Relaxed structures: Fm-3m NaCl(110) on Pnma CsPbBr3(010)

6 cells of NaCl(110) on 2 of CsPbBr3(010), with [1-10] along [001]; the film is strained by +1.2% and +1.1% in the plane and −0.8% along its normal. The learned potential PET-MAD placed the film on the substrate, for up to three pairs of terminations. DFT then relaxed up to 6 Å on each side of the interface, with the rest of the substrate held and the rest of the film rigid, and the same atoms of each slab alone.

The interface (48 Br, 60 Cl, 16 Cs, 60 Na and 16 Pb atoms), relaxed in r2SCAN+rVV10:
200
Lattice="7.9385 0 0 0 16.858 0 0 0 56" pbc="T T F"
Br 0.334 0.029 7.563
Br 3.622 4.257 7.568
Br 0.334 8.458 7.563
Br 3.622 12.686 7.568
Cs 7.91 3.66 7.85
Cs 4.011 7.874 7.85
Cs 7.91 12.089 7.85
Cs 4.011 16.303 7.85
Br 5.485 1.664 10.169
Br 6.424 5.88 10.172
Br 5.485 10.093 10.169
Br 6.424 14.309 10.172
Pb 3.96 4.213 10.49
Pb 0.011 8.424 10.486
Pb 3.96 12.642 10.49
Pb 0.011 16.853 10.486
Br 1.503 2.573 10.959
Br 2.468 6.785 10.959
Br 1.503 11.002 10.959
Br 2.468 15.214 10.959
Cs 3.791 0.582 13.521
Br 4.482 4.184 13.521
Cs 0.179 4.796 13.521
Br 7.426 8.398 13.521
Cs 3.791 9.011 13.521
Br 4.482 12.613 13.521
Cs 0.179 13.225 13.521
Br 7.426 16.827 13.521
Br 1.507 2.561 16.052
Br 2.463 6.776 16.052
Br 1.507 10.99 16.052
Br 2.463 15.204 16.052
Pb 0 0 16.461
Pb 3.969 4.215 16.461
Pb 0 8.429 16.461
Pb 3.969 12.643 16.461
Br 5.476 1.653 16.869
Br 6.432 5.868 16.869
Br 5.476 10.083 16.869
Br 6.432 14.297 16.869
Br 0.513 0.031 19.4
Cs 7.76 3.633 19.4
Br 3.457 4.245 19.4
Cs 4.148 7.847 19.4
Br 0.513 8.46 19.4
Cs 7.76 12.062 19.4
Br 3.457 12.674 19.4
Cs 4.148 16.276 19.4
Br 5.476 1.653 21.931
Br 6.432 5.868 21.931
Br 5.476 10.083 21.931
Br 6.432 14.297 21.931
Pb 0 0 22.339
Pb 3.969 4.215 22.339
Pb 0 8.429 22.339
Pb 3.969 12.643 22.339
Br 1.507 2.561 22.747
Br 2.463 6.776 22.747
Br 1.507 10.99 22.747
Br 2.463 15.204 22.747
Cs 3.713 0.742 25.158
Br 7.431 0.973 25.273
Br 3.924 11.818 25.329
Br 4.25 4.375 25.375
Br 7.54 8.353 25.368
Cs 7.619 12.065 25.423
Cs 0.107 4.628 25.478
Cs 3.77 8.24 25.89
Br 1.781 14.837 26.448
Br 5.745 14.854 26.389
Pb 3.767 13.269 27.849
Pb 7.691 16.441 27.765
Br 1.678 2.046 28.15
Pb 3.882 3.887 28.405
Pb 7.744 8.749 28.444
Br 1.753 6.226 28.522
Br 5.706 6.566 28.644
Br 5.693 10.945 28.563
Br 1.52 11.357 28.605
Br 5.288 1.225 28.678
Cl 3.386 14.605 30.642
Cl 7.353 14.91 30.605
Na 3.363 0.637 30.799
Na 7.418 12.027 30.759
Na 7.226 0.863 31.01
Cl 7.321 3.501 31.005
Na 7.427 6.122 30.998
Na 3.444 6.46 30.988
Cl 3.385 9.065 31.041
Na 3.377 11.691 30.968
Cl 3.414 3.607 31.086
Cl 7.454 8.969 31.125
Cl 1.405 0.663 32.736
Cl 5.43 11.944 32.745
Na 1.391 14.729 32.656
Na 5.37 14.728 32.657
Cl 5.284 0.656 32.826
Cl 1.376 11.948 32.791
Na 1.343 3.494 32.866
Na 5.419 3.504 32.911
Cl 1.437 6.279 32.902
Cl 5.405 6.298 32.899
Na 1.491 9.095 32.933
Na 5.349 9.1 32.869
Cl 3.381 14.726 34.713
Cl 7.355 14.734 34.709
Na 3.361 0.662 34.796
Na 7.347 0.652 34.787
Cl 3.38 3.464 34.81
Cl 7.363 3.457 34.845
Na 3.406 6.286 34.823
Na 7.372 6.307 34.823
Cl 7.365 9.128 34.814
Na 3.399 11.948 34.775
Na 7.359 11.933 34.782
Cl 3.412 9.137 34.854
Cl 1.407 0.679 36.751
Cl 5.376 0.679 36.751
Na 1.407 3.488 36.751
Na 5.376 3.488 36.751
Cl 1.407 6.298 36.751
Cl 5.376 6.298 36.751
Na 1.407 9.108 36.751
Na 5.376 9.108 36.751
Cl 1.407 11.917 36.751
Cl 5.376 11.917 36.751
Na 1.407 14.727 36.751
Na 5.376 14.727 36.751
Na 3.391 0.679 38.699
Na 7.361 0.679 38.699
Cl 3.391 3.488 38.699
Cl 7.361 3.488 38.699
Na 3.391 6.298 38.699
Na 7.361 6.298 38.699
Cl 3.391 9.108 38.699
Cl 7.361 9.108 38.699
Na 3.391 11.917 38.699
Na 7.361 11.917 38.699
Cl 3.391 14.727 38.699
Cl 7.361 14.727 38.699
Cl 1.407 0.679 40.647
Cl 5.376 0.679 40.647
Na 1.407 3.488 40.647
Na 5.376 3.488 40.647
Cl 1.407 6.298 40.647
Cl 5.376 6.298 40.647
Na 1.407 9.108 40.647
Na 5.376 9.108 40.647
Cl 1.407 11.917 40.647
Cl 5.376 11.917 40.647
Na 1.407 14.727 40.647
Na 5.376 14.727 40.647
Na 3.391 0.679 42.595
Na 7.361 0.679 42.595
Cl 3.391 3.488 42.595
Cl 7.361 3.488 42.595
Na 3.391 6.298 42.595
Na 7.361 6.298 42.595
Cl 3.391 9.108 42.595
Cl 7.361 9.108 42.595
Na 3.391 11.917 42.595
Na 7.361 11.917 42.595
Cl 3.391 14.727 42.595
Cl 7.361 14.727 42.595
Na 1.403 3.489 44.512
Na 5.372 3.489 44.512
Na 1.403 9.108 44.512
Na 5.372 9.108 44.512
Na 1.403 14.728 44.512
Na 5.372 14.728 44.512
Cl 1.408 0.679 44.558
Cl 5.377 0.679 44.558
Cl 1.408 6.298 44.558
Cl 5.377 6.298 44.558
Cl 1.408 11.917 44.558
Cl 5.377 11.917 44.558
Cl 3.39 3.489 46.474
Cl 7.36 3.489 46.474
Cl 3.39 9.108 46.474
Cl 7.36 9.108 46.474
Cl 3.39 14.728 46.474
Cl 7.36 14.728 46.474
Na 3.397 0.682 46.565
Na 7.367 0.682 46.565
Na 3.397 6.301 46.565
Na 7.367 6.301 46.565
Na 3.397 11.92 46.565
Na 7.367 11.92 46.565
Na 1.403 3.492 48.262
Na 5.372 3.492 48.262
Na 1.403 9.112 48.262
Na 5.372 9.112 48.262
Na 1.403 14.731 48.262
Na 5.372 14.731 48.262
Cl 1.411 0.679 48.456
Cl 5.381 0.679 48.456
Cl 1.411 6.298 48.456
Cl 5.381 6.298 48.456
Cl 1.411 11.917 48.456
Cl 5.381 11.917 48.456

The strained slab of Fm-3m NaCl(110) alone (60 Cl and 60 Na atoms), relaxed in r2SCAN+rVV10:
120
Lattice="7.9385 0 0 0 16.858 0 0 0 30.72" pbc="T T F"
Cl 3.384 3.486 6.575
Cl 7.355 3.487 6.579
Cl 3.381 9.106 6.574
Cl 7.351 9.104 6.574
Cl 3.379 14.72 6.574
Cl 7.35 14.726 6.571
Na 3.376 0.681 6.766
Na 7.347 0.681 6.766
Na 3.378 6.303 6.764
Na 7.346 6.301 6.767
Na 3.377 11.926 6.764
Na 7.347 11.917 6.763
Na 1.405 3.487 8.47
Na 5.368 3.486 8.461
Na 1.399 9.108 8.463
Na 5.369 9.108 8.46
Na 1.395 14.723 8.462
Na 5.367 14.727 8.458
Cl 1.393 0.673 8.559
Cl 5.362 0.676 8.56
Cl 1.395 6.299 8.562
Cl 5.363 6.296 8.56
Cl 1.393 11.916 8.558
Cl 5.362 11.917 8.559
Na 3.38 0.679 10.527
Na 7.349 0.677 10.528
Cl 3.375 3.489 10.48
Cl 7.348 3.487 10.485
Na 3.377 6.302 10.526
Na 7.348 6.3 10.526
Cl 3.381 9.107 10.482
Cl 7.349 9.108 10.483
Na 3.379 11.921 10.527
Na 7.342 11.917 10.525
Cl 3.378 14.727 10.485
Cl 7.348 14.726 10.482
Cl 1.393 0.679 12.443
Cl 5.362 0.679 12.443
Na 1.393 3.489 12.443
Na 5.362 3.489 12.443
Cl 1.393 6.298 12.443
Cl 5.362 6.298 12.443
Na 1.393 9.108 12.443
Na 5.362 9.108 12.443
Cl 1.393 11.918 12.443
Cl 5.362 11.918 12.443
Na 1.393 14.727 12.443
Na 5.362 14.727 12.443
Na 3.378 0.679 14.391
Na 7.347 0.679 14.391
Cl 3.378 3.489 14.391
Cl 7.347 3.489 14.391
Na 3.378 6.298 14.391
Na 7.347 6.298 14.391
Cl 3.378 9.108 14.391
Cl 7.347 9.108 14.391
Na 3.378 11.918 14.391
Na 7.347 11.918 14.391
Cl 3.378 14.727 14.391
Cl 7.347 14.727 14.391
Cl 1.393 0.679 16.339
Cl 5.362 0.679 16.339
Na 1.393 3.489 16.339
Na 5.362 3.489 16.339
Cl 1.393 6.298 16.339
Cl 5.362 6.298 16.339
Na 1.393 9.108 16.339
Na 5.362 9.108 16.339
Cl 1.393 11.918 16.339
Cl 5.362 11.918 16.339
Na 1.393 14.727 16.339
Na 5.362 14.727 16.339
Na 3.378 0.679 18.287
Na 7.347 0.679 18.287
Cl 3.378 3.489 18.287
Cl 7.347 3.489 18.287
Na 3.378 6.298 18.287
Na 7.347 6.298 18.287
Cl 3.378 9.108 18.287
Cl 7.347 9.108 18.287
Na 3.378 11.918 18.287
Na 7.347 11.918 18.287
Cl 3.378 14.727 18.287
Cl 7.347 14.727 18.287
Na 1.39 3.49 20.204
Na 5.359 3.49 20.204
Na 1.39 9.109 20.204
Na 5.359 9.109 20.204
Na 1.39 14.728 20.204
Na 5.359 14.728 20.204
Cl 1.394 0.679 20.251
Cl 5.363 0.679 20.251
Cl 1.394 6.298 20.251
Cl 5.363 6.298 20.251
Cl 1.394 11.918 20.251
Cl 5.363 11.918 20.251
Cl 3.377 3.489 22.166
Cl 7.346 3.489 22.166
Cl 3.377 9.109 22.166
Cl 7.346 9.109 22.166
Cl 3.377 14.728 22.166
Cl 7.346 14.728 22.166
Na 3.384 0.682 22.258
Na 7.353 0.682 22.258
Na 3.384 6.302 22.258
Na 7.353 6.302 22.258
Na 3.384 11.921 22.258
Na 7.353 11.921 22.258
Na 1.389 3.493 23.955
Na 5.359 3.493 23.955
Na 1.389 9.112 23.955
Na 5.359 9.112 23.955
Na 1.389 14.731 23.955
Na 5.359 14.731 23.955
Cl 1.398 0.679 24.149
Cl 5.367 0.679 24.149
Cl 1.398 6.298 24.149
Cl 5.367 6.298 24.149
Cl 1.398 11.918 24.149
Cl 5.367 11.918 24.149

The interface (48 Br, 60 Cl, 16 Cs, 60 Na and 16 Pb atoms), relaxed in r2SCAN+rVV10:
200
Lattice="7.9385 0 0 0 16.858 0 0 0 53.76" pbc="T T F"
Br 1.505 2.503 6.533
Br 2.477 6.724 6.533
Br 1.505 10.932 6.533
Br 2.477 15.153 6.533
Pb 3.928 4.142 6.756
Pb 0.044 8.354 6.756
Pb 3.928 12.571 6.756
Pb 0.044 16.783 6.756
Br 5.606 1.722 7.315
Br 6.309 5.936 7.321
Br 5.606 10.151 7.315
Br 6.309 14.365 7.321
Br 0.515 0.004 9.582
Cs 7.768 3.653 9.632
Br 3.457 4.221 9.586
Cs 4.153 7.87 9.631
Br 0.515 8.433 9.582
Cs 7.768 12.082 9.632
Br 3.457 12.65 9.586
Cs 4.153 16.299 9.631
Br 5.476 1.653 12.178
Br 6.432 5.868 12.178
Br 5.476 10.083 12.178
Br 6.432 14.297 12.178
Pb 0 0 12.586
Pb 3.969 4.215 12.586
Pb 0 8.429 12.586
Pb 3.969 12.643 12.586
Br 1.507 2.561 12.995
Br 2.463 6.776 12.995
Br 1.507 10.99 12.995
Br 2.463 15.204 12.995
Cs 3.791 0.582 15.526
Br 4.482 4.184 15.526
Cs 0.179 4.796 15.526
Br 7.426 8.398 15.526
Cs 3.791 9.011 15.526
Br 4.482 12.613 15.526
Cs 0.179 13.225 15.526
Br 7.426 16.827 15.526
Br 1.507 2.561 18.057
Br 2.463 6.776 18.057
Br 1.507 10.99 18.057
Br 2.463 15.204 18.057
Pb 0 0 18.465
Pb 3.969 4.215 18.465
Pb 0 8.429 18.465
Pb 3.969 12.643 18.465
Br 5.476 1.653 18.873
Br 6.432 5.868 18.873
Br 5.476 10.083 18.873
Br 6.432 14.297 18.873
Br 0.513 0.031 21.404
Cs 7.76 3.633 21.404
Br 3.457 4.245 21.404
Cs 4.148 7.847 21.404
Br 0.513 8.46 21.404
Cs 7.76 12.062 21.404
Br 3.457 12.674 21.404
Cs 4.148 16.276 21.404
Br 5.559 1.673 23.725
Br 6.436 5.896 23.901
Br 5.601 10.091 23.908
Br 6.235 14.447 24.081
Br 1.603 2.539 24.221
Pb 0.03 0.144 24.337
Pb 3.924 12.54 24.357
Br 2.253 14.991 24.419
Pb 4.042 4.092 24.471
Pb 0.108 8.32 24.472
Br 2.584 6.733 24.835
Br 1.439 11.026 24.974
Cs 4.338 16.42 26.823
Cs 0.032 4.378 26.863
Cs 4.074 9.243 27.046
Cs 0.148 13.848 27.141
Br 4.142 3.004 27.223
Br 7.907 0.811 27.316
Br 7.699 7.872 27.396
Br 4.241 12.831 27.399
Na 2.043 1.796 29.515
Cl 2.165 15.581 29.542
Na 6.08 1.849 29.574
Cl 1.965 4.628 29.691
Cl 2.085 10.124 29.684
Cl 6.052 15.539 29.65
Cl 6.131 4.636 29.757
Na 1.831 7.349 29.759
Cl 5.98 10.134 29.773
Na 2.349 12.828 29.831
Na 6.142 7.347 29.853
Na 5.88 12.821 29.904
Cl 4.053 1.683 31.443
Cl 0.106 1.681 31.504
Na 4.035 4.519 31.497
Cl 4.002 7.327 31.549
Cl 0.143 12.925 31.518
Na 0.138 15.744 31.479
Na 4.075 15.741 31.549
Na 0.096 4.516 31.649
Na 0.089 10.14 31.593
Cl 0.073 7.359 31.747
Na 4.029 10.092 31.656
Cl 4.067 12.915 31.798
Na 2.082 1.695 33.53
Na 6.042 1.693 33.525
Cl 2.075 15.755 33.533
Cl 6.066 15.754 33.538
Cl 2.091 4.492 33.57
Cl 6.02 4.494 33.571
Na 2.087 7.31 33.607
Na 6.004 7.311 33.602
Cl 2.061 10.132 33.593
Cl 6.045 10.133 33.594
Na 2.046 12.946 33.621
Na 6.09 12.947 33.616
Cl 0.089 1.698 35.528
Cl 4.059 1.698 35.528
Na 0.089 4.507 35.528
Na 4.059 4.507 35.528
Cl 0.089 7.317 35.528
Cl 4.059 7.317 35.528
Na 0.089 10.126 35.528
Na 4.059 10.126 35.528
Cl 0.089 12.936 35.528
Cl 4.059 12.936 35.528
Na 0.089 15.746 35.528
Na 4.059 15.746 35.528
Na 2.074 1.698 37.476
Na 6.043 1.698 37.476
Cl 2.074 4.507 37.476
Cl 6.043 4.507 37.476
Na 2.074 7.317 37.476
Na 6.043 7.317 37.476
Cl 2.074 10.126 37.476
Cl 6.043 10.126 37.476
Na 2.074 12.936 37.476
Na 6.043 12.936 37.476
Cl 2.074 15.746 37.476
Cl 6.043 15.746 37.476
Cl 0.089 1.698 39.424
Cl 4.059 1.698 39.424
Na 0.089 4.507 39.424
Na 4.059 4.507 39.424
Cl 0.089 7.317 39.424
Cl 4.059 7.317 39.424
Na 0.089 10.126 39.424
Na 4.059 10.126 39.424
Cl 0.089 12.936 39.424
Cl 4.059 12.936 39.424
Na 0.089 15.746 39.424
Na 4.059 15.746 39.424
Na 2.074 1.698 41.372
Na 6.043 1.698 41.372
Cl 2.074 4.507 41.372
Cl 6.043 4.507 41.372
Na 2.074 7.317 41.372
Na 6.043 7.317 41.372
Cl 2.074 10.126 41.372
Cl 6.043 10.126 41.372
Na 2.074 12.936 41.372
Na 6.043 12.936 41.372
Cl 2.074 15.746 41.372
Cl 6.043 15.746 41.372
Cl 0.09 1.698 43.335
Cl 4.06 1.698 43.335
Na 0.086 4.508 43.289
Na 4.055 4.508 43.289
Cl 0.09 7.317 43.335
Cl 4.06 7.317 43.335
Na 0.086 10.127 43.289
Na 4.055 10.127 43.289
Cl 0.09 12.936 43.335
Cl 4.06 12.936 43.335
Na 0.086 15.746 43.289
Na 4.055 15.746 43.289
Na 2.08 1.701 45.342
Na 6.049 1.701 45.342
Cl 2.073 4.508 45.251
Cl 6.042 4.508 45.251
Na 2.08 7.32 45.342
Na 6.049 7.32 45.342
Cl 2.073 10.127 45.251
Cl 6.042 10.127 45.251
Na 2.08 12.939 45.342
Na 6.049 12.939 45.342
Cl 2.073 15.746 45.251
Cl 6.042 15.746 45.251
Na 0.086 4.511 47.039
Na 4.055 4.511 47.039
Na 0.086 10.13 47.039
Na 4.055 10.13 47.039
Na 0.086 15.75 47.039
Na 4.055 15.75 47.039
Cl 0.094 1.698 47.233
Cl 4.064 1.698 47.233
Cl 0.094 7.317 47.233
Cl 4.064 7.317 47.233
Cl 0.094 12.936 47.233
Cl 4.064 12.936 47.233
